LaPrMo4Si4C2 (I4/mmm)

LaPrMo4Si4C2 was built from LaMo2Si2C (P4/mmm; itself a constructed crystal) by replacing 50% of the La by Pr in an ordered pattern.

Method
We optimised the atoms and lattice with plane-wave r2SCAN in VASP, keeping the symmetry. For comparison we relaxed it with PBEsol (VASP) and the machine-learned potential PET-OMat-S.

Computing times, on virtual CPUs of a shared Intel Xeon server
Method | k-points | One run
r2SCAN (VASP) | 7×7×7 | 8.5 min on 6 CPUs
PBEsol (VASP) | 7×7×7 | 4.1 min on 2 CPUs
v2-sregTM (VASP) | 7×7×7 | 4.2 min on 2 CPUs
LAK (VASP) | 7×7×7 | 8.8 min on 2 CPUs
PET-OMat-S | n/a | under 1 s on 1 CPU
One run is the wall time to compute the 12-atom cell from scratch, at fixed geometry with those k-points, plus any analysis of its bands, orbitals and charges, which differs between methods.

The formation energy's elemental references include diamond-cubic C. r2SCAN: The 4f electrons are frozen in the core as in Pr3+, so there are no 4f levels or moments. PBEsol: The 4f electrons are frozen in the core as in Pr3+, so there are no 4f levels or moments. The density of states is a broadened average over interpolated bands, and can be 20% or more from the value at the Fermi level itself. The k-mesh alone can make changes of about 3% in the density of states, so its trend here is hardly resolved.

Structure
The crystal is tetragonal (I4/mmm). Its primitive cell in extended XYZ format, in Å:
12
Lattice="-4.2317 4.2317 0 -4.2317 -4.2317 0 4.2317 0 5.4598" pbc="T T T"
C 0 0 2.722
C -4.232 0 2.737
Si -2.116 -2.116 1.22
Si -2.116 2.116 1.22
Si -2.116 -2.116 4.239
Si -2.116 2.116 4.239
Mo 0 2.116 2.73
Mo 0 -2.116 2.73
Mo 2.116 0 2.73
Mo -2.116 0 2.73
Pr 0 0 0
La -4.232 0 0

Properties
Formation energy (eV/atom): r2SCAN gives −0.519, PBEsol gives −0.534, PET-OMat-S gives −0.483
Volume per atom (Å³): r2SCAN gives 16.30, PBEsol gives 15.92, PET-OMat-S gives 16.35
Bulk modulus (GPa): PET-OMat-S gives 162
Density of states within 0.4 eV of E_F (states/eV per atom): r2SCAN gives 0.48, PBEsol gives 0.53

It has no band gap in r2SCAN, and the states at the Fermi level are mainly Mo d.

Stability
At 0 K, PET-OMat-S finds no imaginary vibration at the zone centre.